Relaxed surfaces of TiHfO4 (Pca21)

Miller indices refer to the conventional cell with roughly a = 5.3 Å, b = 9.6 Å, c = 5.2 Å. A slab's termination, or an adsorbate's site, needn't be the most stable one. Unless it was free, the lattice is the bulk crystal's, which may come from another functional.

A (111) slab (12 Hf, 48 O and 12 Ti atoms), relaxed in r2SCAN with the first 28 atoms held:
72
Lattice="7.3954 0 0 3.6106 10.4788 0 0 0 25.4493" pbc="T T F"
O 6.919 2.22 10.83
O 3.755 5.443 10.783
O 3.27 2.621 11.031
O 7.823 7.776 10.959
O 7.655 4.516 11.752
O 5.087 7.223 11.754
Ti 9.59 8.569 11.761
O 5.763 10.131 11.894
Ti 6.467 8.371 12.287
O 5.162 1.552 12.603
O 9.716 6.902 12.605
O 1.416 1.986 12.717
Ti 4.087 5.777 12.684
O 5.092 4.125 12.789
Hf 6.827 2.897 12.871
O 8.136 9.188 12.907
O 10.595 9.74 12.931
O 2.633 4.556 13.136
Hf 3.493 2.772 13.204
Ti 8.36 5.579 13.209
O 6.98 6.793 13.567
Hf 1.324 0.129 13.803
O 5.648 8.771 14.013
Hf 5.386 0.004 14.136
O 7.54 4.139 14.242
O 3.309 0.916 14.289
O 4.213 6.472 14.418
O 7.055 1.317 14.49
O 4.002 9.45 7.471
O 8.553 8.381 8.238
O 3.832 5.826 8.332
O 5.68 0.745 8.366
Ti 5.432 9.819 8.494
Ti 9.923 9.588 8.723
O 5.888 8.182 9.062
O 1.415 3.005 9.23
O 8.661 5.486 9.243
O 3.023 0.708 9.257
O 5.109 3.38 9.262
Ti 7.736 7.125 9.274
Hf 3.154 4.249 9.37
O 6.244 5.866 9.52
Ti 4.513 6.834 9.639
O 4.225 10.403 9.698
Hf 7.111 4.085 9.77
Hf 4.895 1.409 10.074
O 3.117 8.031 10.124
Hf 1.566 1.435 10.625
O 9.13 10.048 10.573
Ti 5.804 7.206 15.115
O 4.096 3.226 15.232
O 8.896 5.867 15.428
O 9.423 8.879 15.441
O 1.475 0.3 15.959
Ti 7.806 4.507 15.996
O 6.244 5.582 16.123
O 5.171 0.765 16.206
Ti 2.839 6.953 16.302
Hf 3.211 1.684 16.421
O 1.424 2.822 16.374
O 4.462 7.946 16.426
O 6.844 8.386 16.509
Hf 7.134 1.485 16.569
Ti 4.731 4.168 16.695
O 6.503 3.328 17.028
O 3.62 5.539 17.118
Hf 8.506 9.292 17.13
Hf 5.205 9.48 17.41
O 3.98 2.925 17.752
O 9.406 7.657 17.76
O 3.258 0.071 17.896
O 10.848 10.439 17.904

A (100) slab (8 Hf, 32 O and 8 Ti atoms), relaxed in r2SCAN with the first 18 atoms held:
48
Lattice="5.1674 0 0 0 9.8051 0 0 0 25.5137" pbc="T T F"
O 0.179 0.119 10.784
Ti 1.864 1.144 11.032
Hf 0.803 6.033 11.18
Hf 3.386 3.772 11.689
Ti 4.448 8.661 11.836
O 2.762 9.686 12.085
O 1.65 2.652 12.227
O 0.908 7.678 12.28
O 4.709 5.126 12.723
O 2.126 5.126 12.791
O 3.492 7.678 13.234
O 4.233 2.652 13.286
O 0.179 9.686 13.429
Ti 1.864 8.661 13.678
Hf 0.803 3.772 13.825
Hf 3.386 6.033 14.334
Ti 4.448 1.144 14.481
O 2.762 0.119 14.73
O 2.139 4.889 7.701
O 3.001 7.693 7.679
O 4.53 2.564 7.911
O 0.31 9.636 8.054
Hf 0.819 3.764 8.632
Ti 1.811 8.719 8.565
Hf 3.132 6.113 8.913
Ti 4.575 1.127 9.044
O 2.855 0.141 9.364
O 1.088 2.095 9.578
O 1.551 7.188 9.642
O 4.725 4.862 9.767
O 2.125 4.719 10.267
O 3.559 2.172 10.552
O 4.186 7.204 10.64
O 1.602 7.204 14.874
O 0.976 2.172 14.962
O 4.709 4.719 15.247
O 2.141 4.862 15.746
O 3.672 2.095 15.935
O 4.134 7.188 15.872
O 0.271 0.141 16.15
Ti 1.992 1.127 16.469
Hf 0.548 6.113 16.601
Hf 3.403 3.764 16.882
Ti 4.394 8.719 16.948
O 2.894 9.636 17.46
O 1.947 2.564 17.603
O 4.723 4.889 17.813
O 0.417 7.693 17.835

A (111) slab (12 Hf, 48 O and 12 Ti atoms), relaxed in r2SCAN with the first 24 atoms held:
72
Lattice="7.3954 0 0 3.6106 10.4788 0 0 0 24.6563" pbc="T T F"
O 4.044 3.212 10.959
O 8.872 5.919 10.961
Ti 5.979 7.265 10.968
O 9.547 8.827 11.101
Ti 2.857 7.067 11.494
O 1.552 0.247 11.81
O 6.105 5.598 11.812
O 5.201 0.682 11.924
Ti 7.872 4.473 11.891
O 1.481 2.821 11.996
Hf 3.216 1.593 12.078
O 4.525 7.884 12.114
O 6.984 8.436 12.138
O 6.418 3.251 12.343
Hf 7.278 1.468 12.411
Ti 4.749 4.274 12.416
O 3.369 5.489 12.774
Hf 8.719 9.304 13.01
O 9.433 7.467 13.22
Hf 5.386 9.179 13.343
O 3.93 2.835 13.449
O 10.704 10.091 13.496
O 7.997 5.168 13.625
O 3.444 0.013 13.697
O 4.532 7.405 7.4
O 8.167 8.692 7.434
O 7.702 4.506 7.543
Ti 9.93 8.359 7.622
O 5.67 9.994 7.614
Ti 6.198 8.36 7.966
O 5.096 4.194 8.369
O 5.289 1.667 8.468
Hf 6.997 2.936 8.54
Ti 4.127 5.798 8.51
O 9.662 6.889 8.51
O 1.578 2.085 8.567
O 2.696 4.579 8.679
O 10.501 9.691 8.693
Hf 3.612 2.805 9.04
Ti 8.262 5.511 8.963
O 6.839 6.734 9.104
Hf 1.431 0.227 9.499
O 5.726 8.795 9.713
Hf 5.449 0.107 9.948
O 3.41 0.82 9.994
O 7.458 4.101 9.978
O 7.108 1.246 10.214
O 4.255 6.419 10.154
O 7.878 1.917 14.36
O 5.378 4.593 14.399
Ti 2.104 5.873 14.498
O 5.628 7.634 14.565
O 8.807 9.387 15.098
O 2.628 4.294 15.261
O 5.175 9.987 15.387
O 5.223 1.451 15.536
Ti 4.329 3.312 15.466
Hf 6.974 0.38 15.654
O 8.104 6.593 15.657
Hf 3.537 0.225 15.793
O 3.156 7.035 15.761
Ti 1.188 2.844 15.866
Ti 6.356 5.334 15.885
O 2.903 2.049 16.252
Hf 4.81 8.033 16.301
O 7.655 4.239 16.481
Hf 8.876 8.131 16.609
O 5.099 4.123 16.779
O 7.78 1.613 16.915
O 10.576 9.256 17.042
O 5.829 6.611 17.116
O 7.275 9.252 17.152

A (121) slab (16 Hf, 64 O and 16 Ti atoms), relaxed in r2SCAN with the first 40 atoms held:
96
Lattice="7.3954 0 0 -0.1743 12.2801 0 0 0 26.6282" pbc="T T F"
O 5.473 9.893 11.217
Hf 3.042 2.353 11.419
Hf 4.76 11.715 11.533
O 1.302 6.818 11.565
Hf 7.104 2.139 11.703
O 1.307 3.554 11.686
Hf 1.427 11.501 11.817
Ti 0.302 5.169 12.05
Ti 5.805 8.108 11.951
O 6.243 3.87 12.14
O 6.919 0.053 12.221
O 5.931 6.271 12.291
Ti 2.682 7.77 12.4
O 3.27 0.381 12.527
Ti 4.575 4.831 12.498
O 1.978 9.57 12.518
O 3.755 3.158 13.083
O 3.195 5.895 13.184
O 4.351 8.379 13.225
O 6.81 8.902 13.403
O 4.988 11.192 13.734
O 0.26 1.996 13.752
O 0.428 5.347 13.91
O 1.242 11.577 13.965
O 1.863 7.668 14.168
Hf 6.827 0.127 14.37
O 5.087 4.592 14.517
Hf 1.149 9.489 14.485
O 5.092 1.329 14.637
Hf 3.319 12.193 14.655
Hf 5.212 9.275 14.769
Ti 2.195 5.883 14.903
Ti 4.087 2.943 15.001
O 2.633 1.644 15.091
O 2.32 4.045 15.243
O 3.135 10.107 15.172
Ti 0.964 2.605 15.45
Ti 6.467 5.545 15.351
O 5.763 7.344 15.47
O 6.881 10.435 15.479
O 6.927 1.194 7.673
O 0.096 6.41 7.866
O 5.155 3.468 8.004
O 1.409 3.656 8.08
O 0.048 9.937 8.06
O 1.871 12.108 8.195
Hf 6.881 4.603 8.427
Hf 1.213 1.609 8.639
O 4.803 5.911 8.595
O 4.745 8.962 8.566
Hf 3.419 4.368 8.823
Hf 5.418 1.54 8.891
Ti 1.611 10.46 8.943
O 2.41 6.078 9.141
O 2.109 8.525 9.066
Ti 3.845 7.463 9.154
O 3.273 2.228 9.28
Ti 6.119 9.926 9.309
Ti 0.766 7.103 9.387
O 5.412 11.814 9.507
O 6.98 2.606 9.697
O 7.304 5.35 10.145
O 6.752 8.096 10.23
O 0.418 10.686 10.32
O 2.956 11.121 10.549
O 1.405 1.15 10.795
O 3.844 4.26 10.826
O 4.003 7.551 10.979
O 5.087 1.565 11.076
O 0.142 0.884 16.091
O 6.988 3.647 16.114
O 0.763 6.193 16.193
O 3.261 6.506 16.388
O 1.337 8.988 16.721
O 3.841 12.048 16.736
O 4.261 3.128 16.909
O 5.001 9.415 16.886
O 5.853 5.515 17.287
Hf 3.005 10.123 17.404
Hf 5.053 7.371 17.451
Hf 7.036 9.974 17.512
O 1.574 2.293 17.576
Ti 5.82 3.632 17.826
Hf 1.798 6.793 17.756
O 1.258 11.33 17.813
Ti 0.474 0.812 17.857
O 6.78 8.097 18.299
O 6.258 11.706 18.326
Ti 4.626 0.246 18.43
O 6.403 1.929 18.387
Ti 3.094 3.305 18.435
O 3.292 8.127 18.36
O 2.134 5.004 18.559
O 3.567 1.631 19.117
O 3.736 11.053 19.07
O 4.688 4.024 19.153

A (110) slab (12 Hf, 48 O and 12 Ti atoms), relaxed in r2SCAN with the first 29 atoms held:
72
Lattice="5.1674 0 0 0 11.1414 0 0 0 28.9103" pbc="T T F"
Hf 0.803 0.328 11.911
O 0.908 2.298 12.098
O 0.179 4.611 12.156
O 0.908 7.298 12.406
Ti 4.448 6.222 12.483
O 3.492 2.751 12.938
Ti 1.864 3.827 12.862
O 2.762 5.438 13.188
O 3.492 7.751 13.246
Hf 3.386 9.721 13.433
O 4.709 0.262 13.701
O 2.126 0.294 13.76
Ti 1.864 7.097 14.103
O 0.179 6.076 14.371
O 1.65 8.991 14.439
O 1.65 3.067 14.63
Hf 3.386 1.826 14.687
Hf 0.803 10.736 15.313
O 4.233 9.494 15.371
O 4.233 3.57 15.562
O 2.762 6.485 15.629
Ti 4.448 5.465 15.897
O 4.709 1.126 16.24
O 2.126 1.158 16.3
Hf 0.803 2.84 16.567
O 0.908 4.81 16.754
O 0.179 7.124 16.812
Ti 4.448 8.734 17.139
O 0.908 9.81 17.062
O 0.425 1.998 7.418
O 0.941 4.723 7.628
Ti 4.796 3.535 8.022
O 3.141 0.178 8.054
O 3.563 5.384 8.292
Ti 1.913 1.419 8.382
O 2.943 2.942 8.42
Hf 3.427 7.26 9.021
O 4.684 8.892 9.115
Ti 2.003 4.656 9.154
O 2.191 8.863 9.272
O 0.342 3.467 9.69
O 1.685 6.442 9.757
Hf 3.381 10.443 9.89
O 1.597 0.561 9.996
O 4.267 6.918 10.737
Hf 0.806 8.318 10.656
O 4.216 1.092 10.833
O 2.833 3.971 10.874
Ti 4.396 2.956 11.268
O 2.147 9.837 11.643
O 4.713 9.778 11.584
Ti 1.903 6.361 17.419
O 3.423 5.203 17.556
O 2.82 7.921 17.93
O 3.485 10.237 17.946
Hf 3.385 1.067 18.151
O 4.677 2.827 18.287
O 2.047 2.753 18.378
Ti 1.93 9.607 18.9
O 0.22 8.625 19.139
O 1.562 5.695 19.23
O 1.674 0.331 19.259
Hf 3.223 4.239 19.341
Hf 0.652 2.167 19.893
O 4.261 1.011 19.953
O 4.077 6.063 19.967
Ti 4.305 7.869 20.375
O 2.799 8.932 20.407
O 4.625 3.715 20.736
O 1.915 3.711 20.869
Hf 0.613 5.369 20.898
O 0.255 7.214 21.685

A (101) slab (12 Hf, 48 O and 12 Ti atoms), relaxed in r2SCAN with the first 31 atoms held:
72
Lattice="7.3954 0 0 0 9.8051 0 0 0 26.7481" pbc="T T F"
O 6.919 4.679 11.187
O 3.27 5.126 11.234
O 0.26 7.153 11.24
O 2.32 9.686 11.197
Hf 1.601 3.772 11.367
Ti 4.087 8.661 11.667
O 5.648 2.127 11.855
O 6.98 0.119 12.136
Ti 0.964 8.661 12.229
O 5.092 7.153 12.349
O 2.633 7.678 12.522
Hf 6.827 6.033 12.859
O 4.213 0.119 13.045
O 1.416 5.126 13.036
O 2.152 2.652 13.089
O 5.162 4.679 13.083
Hf 3.493 6.033 13.215
Ti 5.979 1.144 13.516
O 0.145 7.678 13.703
O 1.477 9.686 13.984
Ti 2.857 1.144 14.077
O 6.984 2.652 14.197
O 4.525 2.127 14.37
Hf 1.324 3.772 14.707
O 3.309 4.679 14.884
O 7.055 5.126 14.931
O 4.044 7.153 14.937
O 6.105 9.686 14.893
Hf 5.386 3.772 15.063
Ti 0.477 8.661 15.364
O 2.037 2.127 15.551
O 5.71 9.278 7.296
O 3.699 7.234 7.625
O 0.793 7.08 8.169
Ti 7.181 8.636 8.151
O 2.991 0.27 8.446
Ti 4.321 8.724 8.439
Hf 3.185 6.051 9.143
O 6.005 7.746 9.197
O 0.363 0.18 9.251
O 5.091 5.217 9.316
O 5.706 2.523 9.395
O 1.458 4.93 9.493
Hf 7.075 6.035 9.553
Ti 2.162 1.064 9.844
O 3.479 7.701 10.071
Ti 6.387 1.194 10.329
O 4.945 9.725 10.344
O 3.142 2.653 10.426
O 0.713 2.165 10.6
Hf 4.923 3.729 10.815
O 3.399 0.124 15.941
O 1.419 7.144 16.212
Hf 3.27 6.232 16.435
O 6.472 7.684 16.405
Ti 4.896 8.786 16.363
O 1.585 4.638 16.736
O 0.771 0.152 16.822
O 6.136 2.775 16.817
O 5.139 5.115 16.82
Hf 7.2 5.905 16.831
Ti 2.368 1.158 17.029
O 3.993 7.689 17.513
O 5.533 0.066 17.699
O 3.429 2.647 17.751
Ti 6.714 1.391 17.896
Hf 5.004 3.748 18.433
O 1.14 1.947 18.502
Hf 1.707 3.86 18.56
O 7.251 4.878 18.619
O 3.36 4.735 19.19
O 5.939 2.264 19.314
